Relaxed structures from a DFT study of Br2 adsorbed on bare C54-TiSi2(001)

They can include metastable forms and reference structures, such as a clean host or a free molecule. Learned potentials proposed many of the starting structures, and made any amorphous part.

A slab (Br2Si64Ti32), relaxed in r2SCAN+rVV10 with the first 48 atoms held:
98
Lattice="12.5473 0 0 -1.763 12.492 0 0 0 23" pbc="T T F"
Si 4.962 0.254 5
Ti 2.242 0.781 5
Si 12.07 1.307 5
Si 9.447 1.816 5
Ti 6.727 2.342 5
Si 4.008 2.869 5
Si 1.384 3.377 5
Ti 11.212 3.904 5
Si 8.493 4.43 5
Si 5.869 4.939 5
Ti 3.15 5.465 5
Si 0.43 5.992 5
Si 10.354 6.5 5
Ti 7.635 7.027 5
Si 4.915 7.553 5
Si 2.292 8.062 5
Ti -0.428 8.588 5
Si 9.4 9.115 5
Si 6.776 9.623 5
Ti 4.057 10.15 5
Si 1.337 10.676 5
Si -1.286 11.184 5
Ti 8.542 11.711 5
Si 5.822 12.238 5
Ti 0 0 7.127
Si 9.828 0.527 7.127
Si 7.204 1.035 7.127
Ti 4.485 1.562 7.127
Si 1.765 2.088 7.127
Si 11.689 2.596 7.127
Ti 8.97 3.123 7.127
Si 6.25 3.65 7.127
Si 3.627 4.158 7.127
Ti 0.907 4.684 7.127
Si 10.735 5.211 7.127
Si 8.112 5.719 7.127
Ti 5.392 6.246 7.127
Si 2.673 6.773 7.127
Si 0.049 7.281 7.127
Ti 9.877 7.808 7.127
Si 7.157 8.334 7.127
Si 4.534 8.842 7.127
Ti 1.815 9.369 7.127
Si -0.905 9.896 7.127
Si 9.019 10.404 7.127
Ti 6.299 10.931 7.127
Si 3.58 11.457 7.127
Si 0.956 11.965 7.127
Si 8.066 2.05 9.248
Si 1.835 5.717 9.25
Si 6.296 7.319 9.248
Ti 8.082 9.381 9.245
Ti 4.516 12.48 9.245
Si 3.565 0.511 9.258
Si 0.936 1.028 9.262
Ti 10.767 1.561 9.301
Si 5.426 2.559 9.325
Ti 2.702 3.116 9.323
Si -0.02 3.653 9.25
Si 9.87 4.179 9.295
Si 4.492 5.191 9.295
Ti 11.66 6.253 9.323
Si 8.936 6.81 9.325
Ti 3.594 7.808 9.301
Si 0.879 8.341 9.262
Si 10.797 8.858 9.258
Si 5.356 9.931 9.294
Si 2.75 10.414 9.261
Ti 0.026 10.931 9.318
Si 9.848 11.448 9.261
Si 7.242 11.931 9.294
Ti 7.181 4.685 9.36
Si 7.693 3.158 11.346
Si 6.67 6.212 11.346
Si 11.25 0.142 11.378
Ti 8.568 0.752 11.411
Si 3.247 1.676 11.358
Ti 0.439 2.343 11.371
Si 10.258 2.969 11.39
Si 2.191 4.564 11.357
Si -0.376 4.805 11.357
Si 4.104 6.4 11.389
Ti 1.376 7.027 11.371
Si 11.114 7.693 11.359
Ti 5.794 8.617 11.411
Si 3.112 9.227 11.378
Si 0.559 9.501 11.391
Ti 10.338 10.155 11.406
Si 7.619 10.596 11.439
Si 4.98 11.265 11.439
Ti 2.261 11.706 11.406
Si -0.508 12.361 11.391
Si 5.866 1.182 11.455
Si 8.496 8.187 11.455
Ti 4.968 3.88 11.558
Ti 9.393 5.489 11.559
Br 5.084 3.889 13.973
Br 9.276 5.481 13.973

A slab (Br2Si64Ti32), relaxed in r2SCAN+rVV10 with the first 48 atoms held:
98
Lattice="12.5473 0 0 -1.763 12.492 0 0 0 23" pbc="T T F"
Si 4.962 0.254 5
Ti 2.242 0.781 5
Si 12.07 1.307 5
Si 9.447 1.816 5
Ti 6.727 2.342 5
Si 4.008 2.869 5
Si 1.384 3.377 5
Ti 11.212 3.904 5
Si 8.493 4.43 5
Si 5.869 4.939 5
Ti 3.15 5.465 5
Si 0.43 5.992 5
Si 10.354 6.5 5
Ti 7.635 7.027 5
Si 4.915 7.553 5
Si 2.292 8.062 5
Ti -0.428 8.588 5
Si 9.4 9.115 5
Si 6.776 9.623 5
Ti 4.057 10.15 5
Si 1.337 10.676 5
Si -1.286 11.184 5
Ti 8.542 11.711 5
Si 5.822 12.238 5
Ti 0 0 7.127
Si 9.828 0.527 7.127
Si 7.204 1.035 7.127
Ti 4.485 1.562 7.127
Si 1.765 2.088 7.127
Si 11.689 2.596 7.127
Ti 8.97 3.123 7.127
Si 6.25 3.65 7.127
Si 3.627 4.158 7.127
Ti 0.907 4.684 7.127
Si 10.735 5.211 7.127
Si 8.112 5.719 7.127
Ti 5.392 6.246 7.127
Si 2.673 6.773 7.127
Si 0.049 7.281 7.127
Ti 9.877 7.808 7.127
Si 7.157 8.334 7.127
Si 4.534 8.842 7.127
Ti 1.815 9.369 7.127
Si -0.905 9.896 7.127
Si 9.019 10.404 7.127
Ti 6.299 10.931 7.127
Si 3.58 11.457 7.127
Si 0.956 11.965 7.127
Ti 2.696 3.123 9.237
Ti 8.088 9.369 9.247
Si 3.551 0.553 9.323
Si 0.92 1.059 9.251
Ti 10.741 1.563 9.339
Si 8.051 2.07 9.26
Si 5.415 2.587 9.259
Si -0.023 3.659 9.26
Si 9.889 4.177 9.26
Ti 7.199 4.684 9.338
Si 4.471 5.188 9.251
Si 1.841 5.693 9.324
Ti 11.649 6.253 9.313
Si 8.934 6.826 9.281
Si 6.313 7.295 9.257
Ti 3.605 7.8 9.324
Si 0.918 8.289 9.283
Si 10.819 8.842 9.26
Si 5.359 9.895 9.26
Si 2.71 10.449 9.282
Ti 0.025 10.937 9.324
Si 9.864 11.442 9.257
Si 7.24 11.914 9.281
Ti 4.527 12.485 9.315
Si 4.106 6.318 11.347
Si -0.479 12.419 11.348
Si 11.281 0.108 11.375
Ti 8.578 0.738 11.366
Si 5.701 1.404 11.359
Si 3.102 1.929 11.447
Ti 0.434 2.364 11.396
Si 10.241 3.071 11.401
Si 7.696 3.178 11.402
Ti 4.955 3.883 11.396
Si 2.289 4.316 11.449
Si -0.304 4.844 11.36
Ti 9.36 5.509 11.366
Si 6.658 6.135 11.375
Si 11.048 7.652 11.374
Ti 5.805 8.581 11.398
Si 3.11 9.292 11.355
Si 0.52 9.447 11.357
Ti 10.37 10.156 11.398
Si 5.131 11.085 11.373
Si 8.489 8.188 11.475
Si 7.686 10.553 11.475
Ti 1.406 7.004 11.571
Ti 2.223 11.734 11.569
Br 1.467 6.989 13.992
Br 2.173 11.752 13.991

A slab (Br2Si64Ti32), relaxed in rev-vdW-DF2 with the first 48 atoms held:
98
Lattice="12.6175 0 0 -1.7729 12.5619 0 0 0 23.1288" pbc="T T F"
Si 4.99 0.255 5.028
Ti 2.255 0.785 5.028
Si 12.138 1.314 5.028
Si 9.5 1.826 5.028
Ti 6.765 2.355 5.028
Si 4.03 2.885 5.028
Si 1.392 3.396 5.028
Ti 11.275 3.926 5.028
Si 8.541 4.455 5.028
Si 5.902 4.967 5.028
Ti 3.168 5.496 5.028
Si 0.432 6.026 5.028
Si 10.412 6.536 5.028
Ti 7.678 7.066 5.028
Si 4.942 7.595 5.028
Si 2.305 8.107 5.028
Ti -0.43 8.636 5.028
Si 9.453 9.166 5.028
Si 6.814 9.677 5.028
Ti 4.08 10.207 5.028
Si 1.344 10.736 5.028
Si -1.293 11.247 5.028
Ti 8.59 11.777 5.028
Si 5.855 12.306 5.028
Ti 0 0 7.167
Si 9.883 0.53 7.167
Si 7.244 1.041 7.167
Ti 4.51 1.571 7.167
Si 1.775 2.1 7.167
Si 11.755 2.611 7.167
Ti 9.02 3.141 7.167
Si 6.285 3.67 7.167
Si 3.647 4.181 7.167
Ti 0.912 4.71 7.167
Si 10.795 5.24 7.167
Si 8.157 5.751 7.167
Ti 5.422 6.281 7.167
Si 2.688 6.811 7.167
Si 0.049 7.322 7.167
Ti 9.932 7.852 7.167
Si 7.197 8.381 7.167
Si 4.559 8.892 7.167
Ti 1.825 9.421 7.167
Si -0.91 9.951 7.167
Si 9.069 10.462 7.167
Ti 6.334 10.992 7.167
Si 3.6 11.521 7.167
Si 0.961 12.032 7.167
Si 3.595 0.514 9.308
Si 0.936 1.027 9.315
Ti 10.828 1.568 9.338
Si 8.112 2.071 9.3
Si -0.011 3.67 9.301
Si 1.836 5.751 9.301
Si 6.33 7.35 9.301
Ti 3.615 7.854 9.338
Si 0.888 8.395 9.315
Si 10.847 8.908 9.308
Ti 8.131 9.431 9.3
Si 5.396 9.981 9.342
Si 2.761 10.462 9.317
Si 9.908 11.521 9.317
Si 7.273 12.002 9.342
Ti 4.538 12.553 9.3
Si 5.443 2.584 9.372
Ti 2.714 3.136 9.376
Si 9.925 4.193 9.351
Ti 7.221 4.711 9.402
Si 4.518 5.228 9.351
Ti 11.729 6.285 9.376
Si 8.999 6.838 9.372
Ti 0.026 10.992 9.36
Si 3.247 1.68 11.425
Ti 0.451 2.35 11.424
Si 7.738 3.199 11.416
Si 2.204 4.595 11.426
Si -0.379 4.826 11.426
Si 6.704 6.222 11.416
Ti 1.374 7.071 11.424
Si 11.195 7.741 11.425
Si 11.298 0.177 11.451
Ti 8.604 0.765 11.462
Si 5.879 1.232 11.505
Si 10.331 2.948 11.459
Si 4.112 6.474 11.459
Si 8.563 8.19 11.505
Ti 5.838 8.657 11.462
Si 3.144 9.245 11.451
Si 0.565 9.584 11.462
Ti 10.382 10.213 11.456
Si 7.651 10.679 11.495
Si 5.019 11.305 11.495
Ti 2.288 11.771 11.456
Si -0.513 12.399 11.462
Ti 4.985 3.913 11.604
Ti 9.457 5.509 11.604
Br 5.09 3.922 14.023
Br 9.354 5.499 14.022

A slab (Br2Si64Ti32), relaxed in vdW-DF2 with the first 48 atoms held:
98
Lattice="12.8861 0 0 -1.8106 12.8293 0 0 0 23.621" pbc="T T F"
Si 5.096 0.261 5.135
Ti 2.303 0.802 5.135
Si 12.396 1.342 5.135
Si 9.702 1.865 5.135
Ti 6.909 2.405 5.135
Si 4.116 2.946 5.135
Si 1.421 3.468 5.135
Ti 11.515 4.009 5.135
Si 8.722 4.55 5.135
Si 6.028 5.072 5.135
Ti 3.235 5.613 5.135
Si 0.442 6.154 5.135
Si 10.634 6.676 5.135
Ti 7.841 7.217 5.135
Si 5.048 7.757 5.135
Si 2.354 8.28 5.135
Ti -0.44 8.82 5.135
Si 9.654 9.361 5.135
Si 6.959 9.883 5.135
Ti 4.166 10.424 5.135
Si 1.373 10.964 5.135
Si -1.321 11.486 5.135
Ti 8.773 12.027 5.135
Si 5.979 12.568 5.135
Ti 0 0 7.319
Si 10.093 0.541 7.319
Si 7.399 1.063 7.319
Ti 4.606 1.604 7.319
Si 1.813 2.144 7.319
Si 12.005 2.666 7.319
Ti 9.212 3.207 7.319
Si 6.419 3.749 7.319
Si 3.725 4.27 7.319
Ti 0.931 4.811 7.319
Si 11.025 5.352 7.319
Si 8.331 5.873 7.319
Ti 5.538 6.415 7.319
Si 2.745 6.956 7.319
Si 0.05 7.478 7.319
Ti 10.144 8.019 7.319
Si 7.35 8.559 7.319
Si 4.656 9.081 7.319
Ti 1.864 9.622 7.319
Si -0.929 10.163 7.319
Si 9.262 10.685 7.319
Ti 6.469 11.226 7.319
Si 3.677 11.766 7.319
Si 0.982 12.288 7.319
Si 3.617 0.533 9.473
Si 1.024 1.081 9.536
Ti 11.085 1.613 9.528
Si 8.244 2.14 9.518
Si 5.659 2.681 9.509
Ti 2.786 3.171 9.507
Si -0.026 3.832 9.492
Si 10.126 4.319 9.521
Ti 7.375 4.811 9.534
Si 4.623 5.303 9.521
Si 1.89 5.79 9.492
Ti 11.964 6.451 9.507
Si 9.09 6.941 9.508
Si 6.506 7.482 9.518
Ti 3.664 8.009 9.528
Si 0.839 8.541 9.536
Si 11.133 9.089 9.473
Si 2.826 10.669 9.472
Si 10.113 11.782 9.472
Ti 6.405 0.022 9.625
Ti 8.344 9.6 9.625
Si 5.561 10.21 9.587
Ti 0.026 11.226 9.581
Si 7.378 12.241 9.587
Si 4.617 1.636 11.443
Si 10.132 7.986 11.443
Si 11.852 0.139 11.636
Ti 0.308 2.459 11.596
Si 10.516 3.09 11.612
Si 7.856 3.322 11.636
Si 2.185 4.525 11.626
Si -0.321 5.097 11.627
Si 6.894 6.301 11.636
Si 4.234 6.533 11.612
Ti 1.556 7.163 11.596
Si 2.897 9.483 11.636
Ti 10.671 10.471 11.601
Ti 2.267 11.98 11.601
Si 1.475 0.072 11.745
Ti 8.86 0.911 11.666
Ti 5.889 8.711 11.666
Si 0.388 9.55 11.745
Ti 5.134 4.121 11.877
Ti 9.615 5.501 11.877
Si 4.796 10.995 11.979
Si 8.144 11.457 11.979
Si 6.421 0.398 12.513
Si 8.328 9.224 12.513
Br 5.147 4.013 14.333
Br 9.601 5.609 14.333

A slab (Br2Si64Ti32), relaxed in optB88-vdW with the first 48 atoms held:
98
Lattice="12.6778 0 0 -1.7814 12.6219 0 0 0 23.2392" pbc="T T F"
Si 5.014 0.257 5.052
Ti 2.265 0.789 5.052
Si 12.195 1.321 5.052
Si 9.545 1.835 5.052
Ti 6.797 2.366 5.052
Si 4.05 2.899 5.052
Si 1.398 3.412 5.052
Ti 11.329 3.945 5.052
Si 8.581 4.476 5.052
Si 5.93 4.99 5.052
Ti 3.183 5.522 5.052
Si 0.434 6.054 5.052
Si 10.462 6.568 5.052
Ti 7.714 7.1 5.052
Si 4.966 7.632 5.052
Si 2.316 8.146 5.052
Ti -0.433 8.677 5.052
Si 9.498 9.21 5.052
Si 6.847 9.723 5.052
Ti 4.099 10.256 5.052
Si 1.351 10.787 5.052
Si -1.299 11.3 5.052
Ti 8.631 11.833 5.052
Si 5.883 12.365 5.052
Ti 0 0 7.201
Si 9.93 0.532 7.201
Si 7.279 1.046 7.201
Ti 4.532 1.578 7.201
Si 1.783 2.11 7.201
Si 11.811 2.623 7.201
Ti 9.063 3.156 7.201
Si 6.315 3.688 7.201
Si 3.665 4.201 7.201
Ti 0.916 4.733 7.201
Si 10.847 5.265 7.201
Si 8.196 5.779 7.201
Ti 5.448 6.311 7.201
Si 2.701 6.843 7.201
Si 0.049 7.357 7.201
Ti 9.98 7.889 7.201
Si 7.231 8.421 7.201
Si 4.581 8.934 7.201
Ti 1.834 9.466 7.201
Si -0.914 9.999 7.201
Si 9.113 10.512 7.201
Ti 6.364 11.045 7.201
Si 3.617 11.576 7.201
Si 0.966 12.089 7.201
Si 3.613 0.521 9.347
Si 0.936 1.034 9.349
Si 8.157 2.081 9.339
Si -0.014 3.698 9.337
Si 1.847 5.769 9.336
Si 6.354 7.386 9.339
Si 0.897 8.433 9.349
Si 10.899 8.945 9.347
Ti 8.167 9.477 9.329
Ti 4.563 12.611 9.329
Ti 10.878 1.579 9.398
Si 5.472 2.584 9.42
Ti 2.727 3.149 9.419
Si 9.96 4.228 9.384
Ti 7.255 4.733 9.45
Si 4.551 5.239 9.384
Ti 11.785 6.317 9.419
Si 9.039 6.883 9.42
Ti 3.633 7.888 9.398
Si 5.421 10.041 9.388
Si 2.771 10.518 9.352
Ti 0.026 11.044 9.421
Si 9.959 11.57 9.352
Si 7.309 12.048 9.388
Ti 0.433 2.369 11.445
Ti 1.4 7.098 11.445
Si 11.357 0.128 11.494
Ti 8.659 0.766 11.494
Si 3.274 1.689 11.469
Si 10.351 3.022 11.493
Si 7.761 3.192 11.462
Si 2.202 4.616 11.472
Si -0.369 4.851 11.473
Si 6.752 6.275 11.462
Si 4.161 6.445 11.493
Si 11.236 7.778 11.469
Ti 5.852 8.701 11.495
Si 3.153 9.339 11.494
Si 0.584 9.582 11.51
Ti 10.442 10.256 11.487
Ti 2.287 11.832 11.487
Si -0.532 12.507 11.509
Si 5.929 1.18 11.575
Ti 5.018 3.919 11.648
Ti 9.493 5.547 11.648
Si 8.582 8.286 11.575
Si 7.691 10.688 11.564
Si 5.038 11.401 11.564
Br 5.105 3.903 14.075
Br 9.405 5.564 14.075

A slab (Br2Si64Ti32), relaxed in RPBE with the first 48 atoms held:
98
Lattice="12.7079 0 0 -1.7856 12.6519 0 0 0 23.2944" pbc="T T F"
Si 5.026 0.257 5.064
Ti 2.271 0.791 5.064
Si 12.225 1.324 5.064
Si 9.568 1.839 5.064
Ti 6.813 2.372 5.064
Si 4.059 2.906 5.064
Si 1.402 3.42 5.064
Ti 11.355 3.954 5.064
Si 8.602 4.487 5.064
Si 5.944 5.002 5.064
Ti 3.19 5.535 5.064
Si 0.435 6.069 5.064
Si 10.486 6.583 5.064
Ti 7.733 7.117 5.064
Si 4.978 7.65 5.064
Si 2.321 8.165 5.064
Ti -0.433 8.698 5.064
Si 9.52 9.232 5.064
Si 6.863 9.746 5.064
Ti 4.109 10.28 5.064
Si 1.354 10.813 5.064
Si -1.302 11.327 5.064
Ti 8.651 11.861 5.064
Si 5.896 12.395 5.064
Ti 0 0 7.218
Si 9.954 0.534 7.218
Si 7.296 1.048 7.218
Ti 4.542 1.582 7.218
Si 1.788 2.115 7.218
Si 11.839 2.629 7.218
Ti 9.085 3.163 7.218
Si 6.33 3.697 7.218
Si 3.673 4.211 7.218
Ti 0.919 4.744 7.218
Si 10.872 5.278 7.218
Si 8.216 5.792 7.218
Ti 5.461 6.326 7.218
Si 2.707 6.86 7.218
Si 0.05 7.374 7.218
Ti 10.003 7.908 7.218
Si 7.249 8.441 7.218
Si 4.592 8.955 7.218
Ti 1.838 9.489 7.218
Si -0.917 10.023 7.218
Si 9.134 10.537 7.218
Ti 6.38 11.071 7.218
Si 3.626 11.604 7.218
Si 0.968 12.118 7.218
Si 3.617 0.516 9.373
Si 0.944 1.038 9.379
Ti 10.902 1.582 9.41
Si 8.166 2.086 9.368
Si 5.489 2.602 9.447
Ti 2.733 3.157 9.443
Si -0.017 3.7 9.364
Si 9.994 4.235 9.42
Si 4.552 5.254 9.42
Si 1.855 5.789 9.364
Ti 11.812 6.332 9.443
Si 9.057 6.887 9.447
Si 6.38 7.403 9.368
Ti 3.644 7.907 9.41
Si 0.894 8.451 9.379
Si 10.929 8.973 9.373
Ti 8.188 9.498 9.361
Si 5.429 10.056 9.414
Si 2.784 10.54 9.38
Ti 0.026 11.07 9.432
Si 9.977 11.601 9.38
Si 7.331 12.084 9.414
Ti 4.572 12.643 9.361
Ti 7.273 4.744 9.463
Si 11.381 0.153 11.522
Ti 8.666 0.77 11.547
Si 3.274 1.682 11.497
Ti 0.443 2.37 11.5
Si 10.394 2.998 11.529
Si 7.792 3.22 11.493
Si 2.212 4.632 11.499
Si -0.373 4.857 11.499
Si 6.753 6.269 11.493
Si 4.152 6.491 11.529
Ti 1.395 7.119 11.5
Si 11.272 7.806 11.497
Ti 5.879 8.719 11.547
Si 3.165 9.336 11.522
Si 0.575 9.628 11.535
Ti 10.457 10.285 11.537
Ti 2.303 11.855 11.537
Si -0.522 12.513 11.535
Si 5.924 1.23 11.582
Si 8.622 8.259 11.582
Si 7.705 10.746 11.574
Si 5.055 11.394 11.574
Ti 5.019 3.93 11.719
Ti 9.527 5.559 11.719
Br 5.027 3.894 14.169
Br 9.519 5.595 14.169
